Relaxed structures from a DFT study of La in place of Hf paired with a vacancy of O at the 180° domain wall on (100) in polar orthorhombic (Pca21) HfO2

They can include metastable forms and reference structures, such as a clean host or a free molecule. Learned potentials proposed many of the starting structures, and made any amorphous part.

The defect with the wall at one place (Hf63LaO127, charge +1), relaxed in r2SCAN+rVV10:
191
Lattice="5.0433 5.0175 0 -5.0433 5.0175 0 0.0001 -0.3324 41.897" pbc="T T T"
O -1.271 3.882 0.119
O 3.772 3.882 0.119
O -3.833 6.066 0.51
O 1.21 6.066 0.51
Hf -0.209 2.396 1.135
Hf -0.209 7.413 1.135
Hf -2.688 4.71 1.472
Hf 2.355 4.71 1.472
O -1.025 5.799 2.098
O 4.019 5.799 2.098
O 1.075 3.345 2.501
O 1.075 8.363 2.501
O -1.455 3.366 2.72
O -1.455 8.384 2.72
O -3.476 5.719 3.207
O 1.567 5.719 3.207
Hf -0.207 4.726 3.744
Hf -0.207 9.743 3.744
Hf 2.323 2.364 4.075
Hf 2.323 7.381 4.075
O -0.926 1.373 4.65
O -0.926 6.39 4.651
O 1.058 3.725 5.131
O 1.058 8.742 5.13
O -1.462 3.735 5.321
O 3.581 3.735 5.321
O -3.432 6.39 5.841
O 1.612 6.39 5.841
Hf -0.21 2.357 6.352
Hf -0.21 7.374 6.353
Hf -2.731 4.691 6.682
Hf 2.313 4.691 6.682
O -0.907 5.673 7.237
O 4.136 5.672 7.236
O 1.056 3.319 7.754
O 1.057 8.336 7.754
O -1.469 3.309 7.925
O -1.469 8.327 7.926
O -3.43 5.661 8.462
O 1.613 5.661 8.461
Hf -0.212 4.676 8.953
Hf -0.212 9.695 8.954
Hf 2.305 2.346 9.289
Hf 2.307 7.362 9.29
O -0.913 1.353 9.838
O -0.917 6.365 9.842
O 1.041 3.697 10.37
O 1.042 8.714 10.368
O -1.475 3.708 10.534
O 3.566 3.704 10.534
O -3.43 6.368 11.074
O 1.61 6.364 11.072
Hf -0.223 2.318 11.56
Hf -0.225 7.333 11.553
Hf -2.747 4.659 11.894
Hf 2.293 4.654 11.897
O 4.129 5.627 12.442
O -0.923 5.643 12.467
O 1.039 3.278 12.982
O 1.035 8.3 12.973
O -1.487 3.27 13.137
O -1.484 8.279 13.145
O -3.447 5.619 13.686
O 1.592 5.629 13.678
Hf -0.227 4.635 14.167
Hf -0.228 9.648 14.154
Hf 2.294 2.303 14.511
Hf 2.27 7.342 14.49
O -0.962 1.302 15.038
O -0.94 6.298 15.126
O 1.033 3.656 15.59
O 1.017 8.68 15.588
O -1.492 3.691 15.743
O 3.559 3.66 15.747
O -3.457 6.323 16.292
O 1.584 6.331 16.275
Hf -0.263 2.242 16.716
Hf -0.238 7.313 16.797
Hf -2.777 4.615 17.133
Hf 2.319 4.657 17.093
O 4.132 5.579 17.657
O -1.008 5.709 17.915
O 1.002 3.228 18.169
O 1.041 8.262 18.163
O -1.488 3.176 18.275
O -1.51 8.278 18.372
O 1.523 5.603 18.844
O -3.456 5.574 18.919
Hf -0.184 4.426 19.304
Hf -0.199 9.562 19.425
Hf 2.178 2.353 19.694
Hf 2.32 7.232 19.749
O -1.026 1.101 20.337
O 1.136 3.772 20.75
O 1.013 8.525 20.749
O -1.333 3.545 20.83
O -1.422 8.19 20.976
O 1.511 1.405 21.359
O 1.644 6.299 21.514
Hf -0.194 2.179 22.118
Hf -0.03 7.318 22.277
Hf 2.368 4.569 22.397
La -2.691 4.657 22.446
O 4.208 5.416 22.862
O -0.608 5.554 22.853
O 1.123 3.247 23.375
O 1.078 8.128 23.705
O -1.437 8.18 23.712
O -1.307 3.063 23.755
O 1.71 5.568 24.101
O -3.766 5.812 24.194
Hf -0.03 4.52 24.722
Hf -0.168 9.527 24.813
Hf 2.33 2.22 25.103
Hf 2.397 7.234 25.166
O -1.346 5.792 25.559
O 3.782 5.856 25.79
O 1.274 3.684 26.095
O -3.756 3.717 26.159
O -1.205 3.402 26.343
O -1.228 8.39 26.36
O 1.302 6.213 26.679
O 1.407 1.254 26.779
Hf -2.279 4.859 27.383
Hf 2.735 4.851 27.402
Hf 0.173 2.523 27.721
Hf 0.211 7.577 27.74
O -1.5 1.45 28.317
O -1.428 6.451 28.3
O -3.557 3.907 28.745
O 1.463 3.879 28.715
O 3.993 3.869 28.949
O -1.045 3.856 28.956
O 0.96 1.504 29.433
O 0.991 6.516 29.412
Hf -2.286 2.497 30.014
Hf -2.298 7.503 29.994
Hf -4.824 4.856 30.341
Hf 0.215 4.859 30.325
O -1.593 5.827 30.865
O 3.462 5.83 30.877
O 1.473 3.47 31.343
O -3.573 3.464 31.362
O -1.049 8.479 31.547
O -1.043 3.473 31.555
O 0.931 0.804 32.063
O 0.925 5.822 32.053
Hf -2.307 4.816 32.616
Hf 2.733 4.814 32.608
Hf 0.206 2.483 32.941
Hf 0.207 7.501 32.941
O -1.607 1.492 33.462
O -1.605 6.509 33.462
O -3.58 3.845 33.98
O 1.462 3.843 33.973
O -1.062 3.839 34.164
O 3.981 3.841 34.16
O 0.909 1.483 34.673
O 0.91 6.499 34.671
Hf -2.317 2.464 35.218
Hf 2.727 2.465 35.217
Hf -4.837 4.802 35.545
Hf 0.206 4.803 35.545
O -1.611 5.79 36.077
O 3.433 5.789 36.078
O -3.586 3.426 36.587
O 1.458 3.427 36.585
O -1.062 3.433 36.783
O -1.062 8.45 36.782
O 0.925 0.768 37.262
O 0.924 5.786 37.262
Hf -2.326 4.796 37.825
Hf 2.717 4.796 37.825
Hf 0.203 2.434 38.154
Hf 0.203 7.452 38.154
O -1.568 1.437 38.71
O -1.568 6.455 38.71
O -3.591 3.789 39.189
O 1.452 3.789 39.189
O -1.079 3.814 39.41
O 3.964 3.814 39.41
O 1.021 1.36 39.817
O 1.021 6.377 39.816
Hf -2.357 2.446 40.428
Hf 2.687 2.446 40.427
Hf -4.837 4.761 40.763
Hf 0.206 4.761 40.763
O -1.215 1.09 41.405
O -1.215 6.108 41.405
O 1.267 3.276 41.791
O 1.267 8.294 41.792

The defect with the wall at one place (Hf63LaO127, charge +1), relaxed in r2SCAN+rVV10:
191
Lattice="5.0433 5.0175 0 -5.0433 5.0175 0 0.0001 -0.3324 41.897" pbc="T T T"
O -1.278 3.888 0.12
O 3.765 3.888 0.12
O -3.839 6.081 0.496
O 1.204 6.081 0.496
Hf -0.197 2.427 1.136
Hf -0.197 7.445 1.136
Hf -2.68 4.751 1.464
Hf 2.363 4.751 1.464
O -1.026 5.846 2.097
O 4.017 5.846 2.097
O 1.078 3.408 2.498
O 1.078 8.425 2.498
O -1.446 3.422 2.722
O -1.446 8.44 2.722
O -3.471 5.79 3.197
O 1.572 5.79 3.197
Hf -0.205 4.803 3.741
Hf 4.839 4.802 3.741
Hf 2.325 2.438 4.071
Hf 2.325 7.456 4.07
O -0.918 1.46 4.648
O -0.917 6.477 4.648
O 1.067 3.82 5.126
O 1.067 8.837 5.126
O -1.459 3.83 5.317
O 3.584 3.83 5.317
O -3.432 6.491 5.838
O 1.612 6.491 5.838
Hf -0.203 2.47 6.347
Hf -0.203 7.488 6.348
Hf -2.724 4.799 6.678
Hf 2.32 4.8 6.677
O -0.909 5.797 7.233
O 4.135 5.796 7.232
O 1.057 3.449 7.752
O 1.057 8.467 7.751
O -1.462 3.439 7.922
O -1.462 8.457 7.924
O -3.422 5.798 8.457
O 1.621 5.798 8.457
Hf -0.21 4.825 8.948
Hf 4.833 4.828 8.949
Hf 2.307 2.49 9.285
Hf 2.309 7.505 9.285
O -0.903 1.512 9.836
O -0.907 6.523 9.84
O 1.049 3.863 10.366
O 1.05 8.88 10.363
O -1.473 3.873 10.528
O 3.568 3.87 10.528
O 1.614 1.525 11.071
O 1.611 6.538 11.07
Hf -0.218 7.518 11.547
Hf -0.216 2.503 11.554
Hf -2.74 4.838 11.886
Hf 2.3 4.832 11.892
O 4.128 5.821 12.437
O -0.923 5.836 12.459
O 1.039 3.479 12.981
O 1.035 8.503 12.968
O -1.481 3.47 13.132
O 3.565 3.463 13.143
O -3.438 5.828 13.681
O 1.6 5.836 13.675
Hf 4.818 4.85 14.148
Hf -0.226 4.856 14.162
Hf 2.296 2.516 14.506
Hf 2.271 7.557 14.483
O -0.95 1.532 15.034
O -0.926 6.534 15.116
O -4.018 3.898 15.579
O 1.039 3.893 15.587
O -1.494 3.928 15.731
O 3.561 3.897 15.743
O 1.587 1.551 16.291
O 1.593 6.575 16.275
Hf -0.26 2.497 16.706
Hf -0.225 7.571 16.79
Hf -2.768 4.87 17.127
Hf 2.327 4.903 17.084
O -0.904 0.814 17.646
O -0.994 5.96 17.873
O 1.004 3.501 18.168
O 1.042 8.545 18.157
O -1.484 3.434 18.26
O 3.543 3.515 18.379
O 1.535 5.879 18.846
O -3.421 5.861 18.943
Hf -0.19 4.714 19.279
Hf 4.839 4.846 19.419
Hf 2.167 2.671 19.712
Hf 2.32 7.514 19.747
O -0.994 1.431 20.32
O 0.994 8.811 20.728
O -1.355 3.879 20.795
O 1.108 4.108 20.771
O 3.605 3.549 20.986
O 1.515 1.778 21.389
O 1.69 6.645 21.556
Hf -0.197 2.595 22.104
Hf -0.031 7.674 22.288
Hf 2.398 4.903 22.422
La -2.713 4.989 22.392
O -0.6 5.901 22.844
O -0.764 0.806 22.88
O 1.128 3.581 23.407
O -1.32 3.49 23.737
O 3.62 3.573 23.694
O 1.072 8.483 23.704
O 1.8 5.881 24.164
O -3.527 6.035 24.282
Hf -0.075 4.94 24.732
Hf 4.864 4.954 24.817
Hf 2.365 2.598 25.116
Hf -2.651 2.597 25.158
O -0.888 6.603 25.568
O -0.912 1.573 25.701
O 1.118 3.973 26.095
O -3.924 4.01 26.172
O -1.392 3.985 26.346
O 3.64 3.962 26.364
O 1.522 6.551 26.729
O 1.581 1.596 26.8
Hf -0.107 2.648 27.405
Hf -0.111 7.658 27.398
Hf -2.676 4.972 27.727
Hf 2.377 4.975 27.731
O -1.28 1.322 28.361
O -1.259 6.328 28.353
O 1.279 3.53 28.729
O 1.277 8.522 28.736
O -1.223 3.779 28.962
O 3.821 3.78 28.96
O -3.704 5.977 29.33
O 1.346 5.981 29.321
Hf -2.308 2.331 30.008
Hf -2.308 7.345 30.001
Hf -4.866 4.654 30.33
Hf 0.176 4.662 30.324
O -1.484 5.745 30.933
O 3.562 5.742 30.935
O 1.453 3.304 31.329
O 1.454 8.322 31.339
O -1.064 3.331 31.566
O -1.066 8.343 31.565
O -4.078 5.695 32.024
O 0.966 5.698 32.02
Hf -2.311 4.698 32.61
Hf 2.732 4.697 32.607
Hf 0.198 2.33 32.933
Hf 0.199 7.349 32.936
O -1.599 1.355 33.489
O -1.597 6.372 33.49
O -3.594 3.719 33.96
O 1.448 3.718 33.956
O -1.069 3.719 34.167
O 3.974 3.72 34.166
O 0.919 1.361 34.66
O 0.92 6.377 34.659
Hf -2.328 2.372 35.219
Hf -2.329 7.389 35.218
Hf -4.852 4.702 35.541
Hf 0.19 4.702 35.541
O -1.608 5.708 36.085
O 3.435 5.708 36.086
O -3.598 3.349 36.58
O 1.445 3.35 36.579
O -1.08 3.354 36.788
O -1.08 8.372 36.788
O 0.914 0.701 37.257
O 0.914 5.719 37.256
Hf -2.336 4.738 37.824
Hf 2.708 4.738 37.824
Hf 0.193 2.371 38.151
Hf 0.194 7.388 38.151
O -1.578 1.379 38.721
O -1.578 6.397 38.721
O -3.609 3.747 39.182
O 1.434 3.747 39.181
O -1.09 3.767 39.412
O 3.953 3.767 39.412
O 1.015 1.326 39.814
O 1.016 6.344 39.814
Hf -2.373 2.42 40.43
Hf 2.671 2.42 40.43
Hf -4.858 4.745 40.757
Hf 0.185 4.745 40.757
O -1.216 1.09 41.417
O -1.216 6.108 41.417
O 1.265 3.286 41.787
O 1.265 8.304 41.787
